Relaxed surfaces of PdAlTe2 (I-42d)

Miller indices refer to the conventional cell with roughly a = 6.2 Å, c = 11.4 Å. A slab's termination, or an adsorbate's site, needn't be the most stable one. Unless it was free, the lattice is the bulk crystal's, which may come from another functional.

A (101) slab (12 Al, 12 Pd and 24 Te atoms), relaxed in r2SCAN+rVV10:
48
Lattice="6.1503 0 0 0 13.3714 0 0 0 30.6633" pbc="T T F"
Te 1.557 9.722 7.842
Te 3.748 11.477 7.988
Te 1.889 5.123 8.493
Al 2.283 7.552 9.254
Pd 5.758 10.694 9.527
Te 1.735 1.349 9.668
Al 5.938 13.038 9.883
Te 4.725 8.208 10.122
Pd 3.639 12.653 10.333
Pd 0.493 6.331 10.422
Pd 2.042 3.951 10.947
Te 4.823 4.231 10.974
Te 1.601 11.013 11.443
Al 0.252 2.271 11.756
Al 3.247 8.987 12.125
Te 4.701 0.337 12.575
Te 1.631 7.011 12.71
Al 3.248 4.922 13.008
Al 0.093 11.748 13.483
Te 1.682 2.928 13.875
Te 4.705 9.722 14.155
Pd 6.126 7.594 14.636
Pd 3.271 1.026 14.743
Te 4.649 5.52 15.179
Te 1.574 12.543 15.484
Pd 0.196 3.665 15.921
Pd 3.051 10.469 16.027
Te 1.63 8.341 16.508
Te 4.757 1.764 16.788
Al 3.168 6.315 17.181
Al 0.172 13.141 17.655
Te 4.706 11.052 17.953
Te 1.625 4.355 18.088
Al 0.171 9.076 18.538
Al 3.328 2.42 18.907
Te 4.676 7.05 19.22
Te 1.748 0.461 19.689
Pd 5.117 0.741 19.717
Pd 3.568 11.732 20.241
Pd 0.564 5.41 20.331
Te 1.649 9.855 20.542
Al 2.863 5.025 20.78
Te 4.81 3.342 20.995
Pd 2.683 7.369 21.136
Al 5.358 10.511 21.409
Te 4.964 12.94 22.17
Te 0.673 6.586 22.675
Te 4.632 8.341 22.821
